Relaxed structures from a DFT study of interstitial O at the 1/2⟨110⟩ edge dislocation in Ir (Fm-3m)

They can include metastable forms and reference structures, such as a clean host or a free molecule. Learned potentials proposed many of the starting structures, and made any amorphous part.

The defect in the dipole's cell (Ir744O), relaxed in PBEsol with the first 504 atoms held:
745
Lattice="42.242 0 0 0.0701 26.5451 2.3458 0 0 9.383" pbc="T T T"
Ir 19.674 1.133 0.743
Ir 2.668 1.22 0.73
Ir 16.853 1.278 0.72
Ir 5.489 1.352 0.706
Ir 8.315 1.439 0.677
Ir 11.181 1.449 0.669
Ir 14.026 1.4 0.69
Ir 28.224 7.383 0.734
Ir 30.926 7.353 0.733
Ir 33.63 7.372 0.733
Ir 36.332 7.435 0.734
Ir 25.526 7.457 0.736
Ir 39.026 7.532 0.736
Ir 22.84 7.565 0.741
Ir 41.702 7.654 0.747
Ir 25.286 0.861 0.784
Ir 22.484 0.992 0.763
Ir 20.177 7.7 0.76
Ir 2.107 7.796 0.775
Ir 17.555 7.863 0.803
Ir 4.707 7.96 0.83
Ir 7.276 8.044 0.896
Ir 9.841 8.022 0.949
Ir 12.414 8.031 0.931
Ir 14.977 8.009 0.867
Ir 6.8 3.602 1.431
Ir 9.733 3.622 1.377
Ir 12.665 3.618 1.392
Ir 26.747 3.003 1.547
Ir 23.969 3.109 1.533
Ir 21.181 3.238 1.515
Ir 1.162 3.329 1.503
Ir 18.383 3.382 1.49
Ir 3.962 3.468 1.474
Ir 15.565 3.534 1.456
Ir 26.924 9.634 1.507
Ir 29.598 9.582 1.502
Ir 32.273 9.576 1.502
Ir 24.257 9.728 1.515
Ir 37.622 9.698 1.511
Ir 40.283 9.813 1.522
Ir 0.686 9.95 1.541
Ir 21.604 9.854 1.529
Ir 24.436 16.409 1.514
Ir 21.813 16.566 1.547
Ir 29.52 2.937 1.554
Ir 18.97 10.005 1.554
Ir 3.313 10.1 1.57
Ir 5.931 10.223 1.606
Ir 13.737 10.248 1.623
Ir 16.351 10.158 1.589
Ir 8.541 10.271 1.633
Ir 11.137 10.272 1.638
Ir 19.172 16.71 1.567
Ir 16.514 16.827 1.579
Ir 5.818 16.881 1.584
Ir 8.494 16.936 1.588
Ir 11.169 16.945 1.59
Ir 13.844 16.908 1.586
Ir 8.284 5.759 2.011
Ir 11.192 5.761 1.983
Ir 14.15 5.728 2.069
Ir 17.116 5.632 2.23
Ir 5.264 5.703 2.182
Ir 30.916 5.138 2.314
Ir 25.435 5.249 2.306
Ir 28.178 5.171 2.312
Ir 33.652 5.159 2.313
Ir 36.393 5.227 2.308
Ir 39.138 5.327 2.3
Ir 22.684 5.359 2.296
Ir 41.892 5.447 2.288
Ir 19.923 5.49 2.277
Ir 2.424 5.579 2.26
Ir 28.289 11.823 2.272
Ir 25.635 11.898 2.285
Ir 22.99 12.017 2.301
Ir 20.355 12.164 2.323
Ir 1.937 12.261 2.339
Ir 23.235 18.714 2.306
Ir 20.597 18.867 2.339
Ir 21.048 25.434 2.341
Ir 4.221 25.648 2.309
Ir 18.241 25.573 2.321
Ir 7.017 25.749 2.291
Ir 15.44 25.696 2.301
Ir 9.823 25.798 2.282
Ir 12.638 25.779 2.285
Ir 17.726 12.317 2.352
Ir 4.569 12.395 2.368
Ir 15.094 12.433 2.383
Ir 7.204 12.476 2.398
Ir 9.835 12.503 2.415
Ir 12.462 12.49 2.409
Ir 17.926 18.993 2.353
Ir 4.428 19.056 2.357
Ir 7.128 19.131 2.358
Ir 15.235 19.091 2.356
Ir 9.832 19.166 2.358
Ir 12.534 19.152 2.358
Ir 23.864 25.29 2.364
Ir 6.901 1.404 3.036
Ir 12.611 1.437 3.022
Ir 9.741 1.451 3.015
Ir 26.686 0.806 3.139
Ir 23.885 0.924 3.119
Ir 21.08 1.062 3.099
Ir 1.263 1.153 3.086
Ir 18.266 1.205 3.077
Ir 4.078 1.289 3.065
Ir 15.44 1.345 3.052
Ir 26.874 7.415 3.08
Ir 29.575 7.362 3.079
Ir 32.278 7.357 3.079
Ir 34.981 7.399 3.079
Ir 24.181 7.507 3.083
Ir 37.68 7.48 3.08
Ir 21.505 7.63 3.094
Ir 40.367 7.59 3.086
Ir 0.788 7.722 3.104
Ir 18.86 7.777 3.123
Ir 3.413 7.877 3.145
Ir 24.372 14.179 3.08
Ir 21.742 14.33 3.109
Ir 19.109 14.479 3.132
Ir 3.196 14.561 3.144
Ir 16.465 14.604 3.149
Ir 19.435 21.139 3.143
Ir 5.723 21.307 3.128
Ir 13.938 21.339 3.125
Ir 16.682 21.254 3.132
Ir 8.463 21.368 3.123
Ir 11.2 21.38 3.123
Ir 16.264 7.949 3.179
Ir 5.994 8.019 3.209
Ir 13.695 8.034 3.247
Ir 5.849 14.661 3.157
Ir 8.505 14.715 3.168
Ir 11.159 14.723 3.171
Ir 13.813 14.687 3.163
Ir 22.2 21.005 3.166
Ir 8.557 8.041 3.273
Ir 11.129 8.018 3.297
Ir 8.262 3.624 3.741
Ir 11.193 3.619 3.722
Ir 19.783 3.308 3.849
Ir 2.56 3.398 3.836
Ir 5.374 3.54 3.803
Ir 16.979 3.456 3.82
Ir 14.134 3.597 3.773
Ir 28.261 9.602 3.85
Ir 30.936 9.573 3.847
Ir 33.611 9.59 3.849
Ir 28.134 2.964 3.897
Ir 25.36 3.052 3.886
Ir 22.576 3.172 3.871
Ir 42.009 3.262 3.859
Ir 25.59 9.676 3.856
Ir 22.928 9.787 3.867
Ir 38.954 9.752 3.861
Ir 20.285 9.927 3.886
Ir 41.608 9.879 3.876
Ir 2.001 10.024 3.9
Ir 17.659 10.085 3.916
Ir 4.623 10.17 3.934
Ir 23.126 16.487 3.878
Ir 20.495 16.641 3.904
Ir 4.482 16.838 3.927
Ir 17.845 16.773 3.92
Ir 7.156 16.914 3.933
Ir 9.832 16.946 3.935
Ir 12.507 16.933 3.934
Ir 15.18 16.873 3.929
Ir 20.944 23.258 3.926
Ir 18.154 23.39 3.906
Ir 4.286 23.459 3.897
Ir 7.058 23.548 3.886
Ir 15.374 23.501 3.892
Ir 9.83 23.593 3.882
Ir 12.601 23.575 3.884
Ir 15.043 10.213 3.953
Ir 7.238 10.257 3.968
Ir 9.84 10.274 3.984
Ir 12.435 10.265 3.979
Ir 23.743 23.113 3.952
Ir 9.744 5.763 4.33
Ir 6.777 5.737 4.43
Ir 12.648 5.752 4.35
Ir 15.676 5.691 4.517
Ir 24.061 5.301 4.647
Ir 37.765 5.274 4.65
Ir 21.305 5.423 4.634
Ir 40.514 5.385 4.641
Ir 1.031 5.513 4.623
Ir 3.833 5.646 4.58
Ir 18.526 5.561 4.604
Ir 26.962 11.855 4.624
Ir 24.311 11.953 4.638
Ir 24.535 18.626 4.624
Ir 5.619 25.703 4.646
Ir 14.04 25.745 4.637
Ir 8.418 25.781 4.63
Ir 11.232 25.798 4.628
Ir 29.547 5.148 4.66
Ir 32.284 5.142 4.66
Ir 26.807 5.205 4.655
Ir 35.022 5.188 4.657
Ir 21.671 12.089 4.657
Ir 0.62 12.187 4.672
Ir 19.04 12.241 4.683
Ir 3.253 12.332 4.699
Ir 5.886 12.443 4.729
Ir 16.41 12.382 4.713
Ir 13.778 12.468 4.744
Ir 21.922 18.794 4.672
Ir 19.265 18.933 4.693
Ir 16.582 19.046 4.701
Ir 5.777 19.098 4.703
Ir 13.885 19.127 4.703
Ir 8.48 19.154 4.704
Ir 11.183 19.165 4.704
Ir 25.277 25.217 4.721
Ir 22.454 25.363 4.698
Ir 19.644 25.504 4.677
Ir 2.823 25.587 4.665
Ir 16.84 25.638 4.656
Ir 8.52 12.495 4.755
Ir 11.148 12.501 4.761
Ir 19.675 1.132 5.434
Ir 2.668 1.22 5.422
Ir 16.853 1.279 5.411
Ir 5.489 1.353 5.398
Ir 8.315 1.439 5.369
Ir 11.181 1.449 5.36
Ir 14.027 1.4 5.381
Ir 28.224 7.383 5.425
Ir 30.926 7.353 5.424
Ir 33.63 7.372 5.425
Ir 36.332 7.435 5.425
Ir 25.526 7.457 5.427
Ir 39.026 7.532 5.428
Ir 22.84 7.565 5.433
Ir 41.702 7.653 5.439
Ir 25.687 14.118 5.41
Ir 23.057 14.252 5.441
Ir 25.286 0.861 5.475
Ir 22.484 0.992 5.455
Ir 20.177 7.7 5.451
Ir 2.107 7.796 5.467
Ir 17.555 7.863 5.494
Ir 4.706 7.96 5.521
Ir 20.427 14.406 5.467
Ir 17.789 14.546 5.487
Ir 4.521 14.617 5.497
Ir 7.177 14.694 5.509
Ir 9.832 14.725 5.517
Ir 12.485 14.711 5.514
Ir 15.139 14.652 5.502
Ir 23.603 20.935 5.532
Ir 20.814 21.075 5.497
Ir 18.057 21.2 5.483
Ir 4.352 21.263 5.477
Ir 7.094 21.343 5.471
Ir 15.309 21.3 5.474
Ir 9.832 21.38 5.468
Ir 12.568 21.366 5.469
Ir 7.276 8.044 5.588
Ir 9.841 8.022 5.641
Ir 12.414 8.031 5.622
Ir 14.977 8.009 5.559
Ir 15.564 3.534 6.148
Ir 6.8 3.602 6.122
Ir 9.733 3.622 6.068
Ir 12.665 3.618 6.084
Ir 29.52 2.937 6.245
Ir 26.747 3.003 6.238
Ir 23.969 3.109 6.225
Ir 21.181 3.238 6.207
Ir 1.162 3.329 6.194
Ir 18.384 3.381 6.181
Ir 3.962 3.468 6.166
Ir 26.924 9.634 6.198
Ir 29.598 9.582 6.194
Ir 32.273 9.576 6.193
Ir 24.257 9.728 6.206
Ir 37.622 9.698 6.203
Ir 40.283 9.813 6.213
Ir 0.686 9.95 6.232
Ir 21.604 9.854 6.221
Ir 18.97 10.005 6.245
Ir 24.436 16.409 6.206
Ir 21.813 16.566 6.238
Ir 16.763 23.449 6.244
Ir 5.673 23.508 6.236
Ir 13.988 23.544 6.232
Ir 8.444 23.577 6.229
Ir 11.215 23.592 6.228
Ir 3.313 10.1 6.262
Ir 5.931 10.223 6.298
Ir 13.737 10.248 6.314
Ir 16.351 10.158 6.28
Ir 8.541 10.271 6.324
Ir 11.137 10.272 6.33
Ir 19.172 16.71 6.259
Ir 16.514 16.827 6.271
Ir 5.818 16.881 6.276
Ir 8.494 16.936 6.28
Ir 11.169 16.945 6.281
Ir 13.844 16.908 6.277
Ir 22.343 23.187 6.283
Ir 19.548 23.326 6.261
Ir 8.284 5.759 6.702
Ir 11.192 5.761 6.675
Ir 14.15 5.728 6.76
Ir 17.116 5.632 6.922
Ir 5.264 5.703 6.873
Ir 30.916 5.138 7.006
Ir 25.435 5.249 6.998
Ir 28.178 5.17 7.004
Ir 33.652 5.159 7.005
Ir 36.393 5.227 7
Ir 39.138 5.327 6.992
Ir 22.684 5.359 6.987
Ir 41.892 5.447 6.98
Ir 19.923 5.49 6.968
Ir 2.424 5.579 6.952
Ir 28.289 11.823 6.963
Ir 25.635 11.898 6.976
Ir 22.99 12.017 6.993
Ir 20.355 12.164 7.015
Ir 1.936 12.261 7.031
Ir 17.726 12.317 7.043
Ir 23.235 18.714 6.997
Ir 20.597 18.867 7.031
Ir 17.926 18.993 7.044
Ir 4.428 19.056 7.048
Ir 7.128 19.131 7.049
Ir 15.235 19.091 7.048
Ir 9.832 19.166 7.05
Ir 12.534 19.152 7.049
Ir 21.048 25.434 7.033
Ir 4.221 25.648 7.001
Ir 18.241 25.573 7.013
Ir 7.017 25.749 6.983
Ir 15.441 25.696 6.992
Ir 9.823 25.798 6.973
Ir 12.638 25.779 6.977
Ir 4.569 12.395 7.059
Ir 15.094 12.433 7.075
Ir 7.204 12.476 7.089
Ir 9.835 12.503 7.106
Ir 12.462 12.49 7.101
Ir 23.864 25.29 7.055
Ir 15.44 1.345 7.743
Ir 6.901 1.405 7.728
Ir 12.611 1.437 7.714
Ir 9.741 1.451 7.706
Ir 26.686 0.806 7.831
Ir 23.885 0.924 7.811
Ir 21.08 1.062 7.791
Ir 1.264 1.153 7.778
Ir 18.266 1.205 7.769
Ir 4.078 1.289 7.756
Ir 26.874 7.415 7.772
Ir 29.575 7.362 7.77
Ir 32.278 7.357 7.77
Ir 34.981 7.399 7.771
Ir 24.181 7.507 7.775
Ir 37.68 7.48 7.772
Ir 21.505 7.63 7.786
Ir 40.367 7.59 7.777
Ir 0.788 7.722 7.796
Ir 18.86 7.777 7.815
Ir 3.413 7.877 7.837
Ir 24.372 14.179 7.771
Ir 21.742 14.33 7.801
Ir 19.109 14.479 7.824
Ir 3.196 14.561 7.835
Ir 16.465 14.604 7.841
Ir 5.849 14.661 7.849
Ir 19.435 21.139 7.835
Ir 5.723 21.307 7.819
Ir 13.938 21.339 7.817
Ir 16.682 21.254 7.824
Ir 8.463 21.368 7.815
Ir 11.2 21.38 7.814
Ir 16.264 7.949 7.87
Ir 5.994 8.019 7.9
Ir 13.695 8.034 7.938
Ir 8.505 14.715 7.86
Ir 11.159 14.723 7.863
Ir 13.813 14.687 7.855
Ir 22.2 21.005 7.857
Ir 8.558 8.041 7.964
Ir 11.129 8.018 7.988
Ir 8.262 3.625 8.433
Ir 11.194 3.619 8.413
Ir 19.783 3.308 8.541
Ir 2.56 3.398 8.527
Ir 5.374 3.54 8.494
Ir 16.979 3.456 8.511
Ir 14.134 3.597 8.465
Ir 28.261 9.602 8.542
Ir 30.935 9.573 8.539
Ir 33.611 9.59 8.54
Ir 25.59 9.676 8.547
Ir 28.134 2.964 8.589
Ir 25.359 3.052 8.578
Ir 22.576 3.172 8.562
Ir 42.009 3.262 8.551
Ir 22.928 9.787 8.558
Ir 38.954 9.752 8.553
Ir 20.285 9.927 8.577
Ir 41.608 9.879 8.567
Ir 2.001 10.024 8.591
Ir 17.659 10.085 8.608
Ir 4.623 10.17 8.625
Ir 15.043 10.213 8.644
Ir 23.126 16.487 8.569
Ir 20.495 16.641 8.596
Ir 4.482 16.838 8.619
Ir 17.845 16.773 8.612
Ir 7.156 16.914 8.624
Ir 9.832 16.946 8.627
Ir 12.507 16.933 8.625
Ir 15.18 16.873 8.62
Ir 23.743 23.113 8.644
Ir 20.944 23.258 8.617
Ir 18.154 23.39 8.598
Ir 4.286 23.459 8.588
Ir 7.058 23.548 8.577
Ir 15.374 23.501 8.583
Ir 9.83 23.593 8.574
Ir 12.601 23.575 8.575
Ir 7.238 10.257 8.659
Ir 9.84 10.274 8.675
Ir 12.435 10.265 8.671
Ir 9.744 5.764 9.022
Ir 12.648 5.752 9.041
Ir 6.776 5.737 9.122
Ir 15.676 5.691 9.209
Ir 26.807 5.205 9.347
Ir 35.022 5.188 9.348
Ir 24.061 5.301 9.339
Ir 37.765 5.274 9.342
Ir 21.305 5.423 9.326
Ir 40.515 5.385 9.332
Ir 1.031 5.513 9.315
Ir 3.833 5.646 9.271
Ir 18.526 5.561 9.295
Ir 26.962 11.855 9.315
Ir 24.311 11.953 9.33
Ir 21.671 12.089 9.349
Ir 24.535 18.626 9.316
Ir 16.84 25.638 9.348
Ir 5.619 25.703 9.337
Ir 14.04 25.745 9.329
Ir 8.418 25.781 9.322
Ir 11.232 25.798 9.319
Ir 29.547 5.148 9.351
Ir 32.284 5.142 9.352
Ir 0.62 12.187 9.363
Ir 19.04 12.241 9.374
Ir 3.253 12.332 9.39
Ir 5.886 12.443 9.421
Ir 16.41 12.382 9.404
Ir 8.52 12.495 9.446
Ir 13.777 12.468 9.436
Ir 21.922 18.794 9.363
Ir 19.265 18.933 9.385
Ir 16.582 19.046 9.392
Ir 5.777 19.098 9.395
Ir 13.885 19.127 9.395
Ir 8.48 19.154 9.395
Ir 11.183 19.165 9.395
Ir 25.277 25.217 9.413
Ir 22.454 25.363 9.389
Ir 19.644 25.504 9.369
Ir 2.823 25.587 9.356
Ir 11.148 12.501 9.452
Ir 25.687 14.118 10.101
Ir 23.057 14.252 10.132
Ir 20.427 14.406 10.159
Ir 17.789 14.546 10.179
Ir 4.521 14.617 10.188
Ir 7.177 14.694 10.201
Ir 9.832 14.725 10.209
Ir 12.485 14.711 10.206
Ir 15.139 14.652 10.194
Ir 23.603 20.935 10.224
Ir 20.814 21.075 10.189
Ir 18.057 21.2 10.175
Ir 4.352 21.263 10.168
Ir 7.094 21.343 10.162
Ir 15.309 21.3 10.166
Ir 9.832 21.38 10.16
Ir 12.568 21.366 10.161
Ir 16.763 23.449 10.936
Ir 5.673 23.508 10.928
Ir 13.988 23.544 10.924
Ir 8.444 23.577 10.92
Ir 11.215 23.592 10.92
Ir 22.343 23.187 10.975
Ir 19.548 23.326 10.952
Ir 42.108 1.091 0.748
Ir 30.905 0.711 0.801
Ir 33.706 0.729 0.79
Ir 28.079 0.771 0.801
Ir 36.502 0.827 0.771
Ir 39.306 0.96 0.76
Ir 35.059 2.98 1.54
Ir 37.832 3.078 1.531
Ir 40.615 3.201 1.52
Ir 34.95 9.614 1.506
Ir 29.651 16.24 1.463
Ir 32.242 16.217 1.463
Ir 27.047 16.288 1.482
Ir 34.849 16.25 1.481
Ir 37.473 16.374 1.519
Ir 40.091 16.522 1.548
Ir 32.292 2.926 1.551
Ir 0.491 16.663 1.567
Ir 3.149 16.786 1.578
Ir 33.477 18.421 2.209
Ir 28.381 18.468 2.197
Ir 30.939 18.49 2.153
Ir 30.942 11.789 2.268
Ir 33.598 11.805 2.273
Ir 36.255 11.871 2.285
Ir 38.904 11.979 2.299
Ir 41.544 12.116 2.316
Ir 36.058 18.423 2.284
Ir 25.82 18.548 2.25
Ir 38.673 18.682 2.311
Ir 41.313 18.826 2.344
Ir 40.878 25.4 2.337
Ir 1.431 25.527 2.326
Ir 1.741 18.948 2.353
Ir 32.391 25.036 2.404
Ir 29.501 25.095 2.418
Ir 35.223 25.102 2.369
Ir 26.677 25.164 2.393
Ir 38.074 25.267 2.351
O 35.387 20.323 2.466
Ir 29.632 14.017 3.031
Ir 32.258 14.004 3.032
Ir 32.307 0.712 3.143
Ir 35.105 0.781 3.119
Ir 37.902 0.89 3.11
Ir 40.712 1.031 3.102
Ir 34.894 14.043 3.054
Ir 27.002 14.07 3.051
Ir 37.532 14.144 3.08
Ir 40.161 14.287 3.105
Ir 0.555 14.429 3.125
Ir 39.79 20.966 3.129
Ir 0.273 21.096 3.137
Ir 2.999 21.212 3.132
Ir 29.483 0.742 3.152
Ir 25.009 20.865 3.222
Ir 37.127 20.892 3.246
Ir 27.967 20.783 3.38
Ir 30.868 20.751 3.452
Ir 33.648 20.714 3.552
Ir 30.95 16.233 3.808
Ir 33.545 16.225 3.824
Ir 25.742 16.34 3.844
Ir 28.351 16.256 3.817
Ir 30.908 2.924 3.897
Ir 33.676 2.945 3.894
Ir 36.445 3.025 3.882
Ir 39.222 3.138 3.871
Ir 36.287 9.652 3.854
Ir 36.166 16.295 3.86
Ir 38.782 16.455 3.885
Ir 41.413 16.595 3.905
Ir 1.818 16.727 3.919
Ir 38.231 23.108 3.936
Ir 40.994 23.225 3.918
Ir 1.52 23.346 3.907
Ir 29.445 22.913 4.043
Ir 35.311 22.907 3.976
Ir 26.554 22.971 3.991
Ir 32.306 22.905 4.073
Ir 29.665 18.471 4.512
Ir 32.229 18.483 4.526
Ir 29.615 11.799 4.615
Ir 32.27 11.792 4.616
Ir 34.927 11.832 4.627
Ir 37.58 11.922 4.638
Ir 34.786 18.441 4.599
Ir 27.105 18.495 4.567
Ir 40.225 12.046 4.653
Ir 37.364 18.607 4.653
Ir 39.99 18.753 4.68
Ir 0.406 18.887 4.695
Ir 3.084 19.004 4.702
Ir 33.804 25.057 4.733
Ir 36.647 25.177 4.697
Ir 39.479 25.338 4.693
Ir 42.274 25.465 4.678
Ir 28.091 25.118 4.751
Ir 30.929 25.081 4.77
Ir 42.108 1.091 5.44
Ir 28.319 14.037 5.385
Ir 30.947 14.009 5.374
Ir 33.576 14.018 5.388
Ir 36.212 14.092 5.413
Ir 38.845 14.219 5.441
Ir 30.9 0.713 5.494
Ir 33.707 0.727 5.482
Ir 28.078 0.772 5.494
Ir 36.501 0.828 5.462
Ir 39.306 0.96 5.45
Ir 41.479 14.356 5.46
Ir 1.874 14.497 5.481
Ir 38.431 20.904 5.49
Ir 41.139 21.033 5.482
Ir 1.624 21.155 5.481
Ir 26.496 20.819 5.648
Ir 35.572 20.759 5.562
Ir 29.417 20.756 5.778
Ir 32.246 20.761 5.82
Ir 32.294 2.925 6.241
Ir 35.059 2.977 6.235
Ir 37.833 3.079 6.223
Ir 40.615 3.201 6.211
Ir 34.95 9.614 6.197
Ir 29.653 16.241 6.155
Ir 32.248 16.232 6.16
Ir 27.049 16.288 6.174
Ir 34.853 16.26 6.187
Ir 37.47 16.378 6.217
Ir 40.095 16.524 6.241
Ir 2.906 23.405 6.247
Ir 0.491 16.663 6.258
Ir 3.149 16.786 6.269
Ir 33.924 22.833 6.327
Ir 25.147 23.038 6.314
Ir 36.786 23.012 6.282
Ir 39.599 23.166 6.277
Ir 0.137 23.286 6.258
Ir 27.995 22.931 6.367
Ir 30.847 22.912 6.409
Ir 25.823 18.547 6.942
Ir 28.385 18.471 6.885
Ir 30.947 18.482 6.852
Ir 33.511 18.482 6.878
Ir 30.942 11.79 6.96
Ir 33.598 11.805 6.967
Ir 36.254 11.869 6.98
Ir 38.903 11.981 6.989
Ir 41.543 12.117 7.008
Ir 36.071 18.526 6.958
Ir 38.672 18.693 7.012
Ir 41.317 18.82 7.034
Ir 1.74 18.949 7.045
Ir 35.229 25.123 7.043
Ir 38.068 25.264 7.042
Ir 40.879 25.401 7.03
Ir 1.43 25.527 7.017
Ir 32.386 25.038 7.097
Ir 29.499 25.098 7.111
Ir 26.68 25.163 7.083
Ir 29.633 14.018 7.723
Ir 32.26 14.005 7.723
Ir 27.002 14.07 7.742
Ir 34.894 14.05 7.743
Ir 29.485 0.739 7.844
Ir 32.307 0.71 7.834
Ir 35.103 0.771 7.821
Ir 37.902 0.892 7.802
Ir 40.707 1.026 7.79
Ir 37.528 14.15 7.775
Ir 40.162 14.288 7.797
Ir 0.554 14.429 7.817
Ir 37.083 20.814 7.796
Ir 39.776 20.973 7.834
Ir 0.252 21.096 7.83
Ir 2.994 21.211 7.824
Ir 25.012 20.865 7.915
Ir 27.971 20.784 8.067
Ir 33.732 20.763 8.132
Ir 30.876 20.743 8.162
Ir 36.286 9.65 8.547
Ir 30.95 16.236 8.499
Ir 33.542 16.239 8.508
Ir 25.742 16.34 8.535
Ir 28.351 16.256 8.507
Ir 36.157 16.317 8.543
Ir 30.908 2.924 8.589
Ir 33.675 2.944 8.585
Ir 36.445 3.023 8.573
Ir 39.224 3.138 8.563
Ir 38.779 16.451 8.575
Ir 41.411 16.597 8.597
Ir 1.818 16.727 8.61
Ir 35.341 22.961 8.603
Ir 38.196 23.094 8.625
Ir 40.99 23.224 8.611
Ir 1.518 23.345 8.597
Ir 29.446 22.91 8.739
Ir 26.556 22.97 8.681
Ir 32.312 22.889 8.762
Ir 29.665 18.47 9.207
Ir 32.233 18.498 9.211
Ir 29.614 11.798 9.306
Ir 32.268 11.79 9.306
Ir 34.925 11.832 9.317
Ir 37.581 11.921 9.328
Ir 40.227 12.039 9.342
Ir 27.105 18.495 9.258
Ir 34.779 18.467 9.27
Ir 37.355 18.619 9.332
Ir 39.986 18.759 9.369
Ir 0.403 18.887 9.386
Ir 3.083 19.004 9.393
Ir 28.091 25.118 9.444
Ir 33.813 25.053 9.417
Ir 36.646 25.187 9.389
Ir 39.476 25.335 9.381
Ir 42.275 25.464 9.37
Ir 30.936 25.076 9.458
Ir 35.622 20.849 9.947
Ir 28.318 14.037 10.076
Ir 30.947 14.007 10.064
Ir 33.578 14.023 10.077
Ir 36.215 14.087 10.104
Ir 38.851 14.201 10.127
Ir 41.479 14.36 10.153
Ir 1.875 14.496 10.172
Ir 38.394 20.906 10.189
Ir 41.142 21.035 10.18
Ir 1.625 21.155 10.17
Ir 26.497 20.819 10.339
Ir 29.393 20.756 10.471
Ir 32.291 20.759 10.509
Ir 0.136 23.287 10.95
Ir 2.905 23.405 10.938
Ir 33.919 22.826 11.007
Ir 25.148 23.038 11.005
Ir 36.779 23.02 10.99
Ir 39.595 23.16 10.956
Ir 27.989 22.935 11.06
Ir 30.856 22.903 11.094
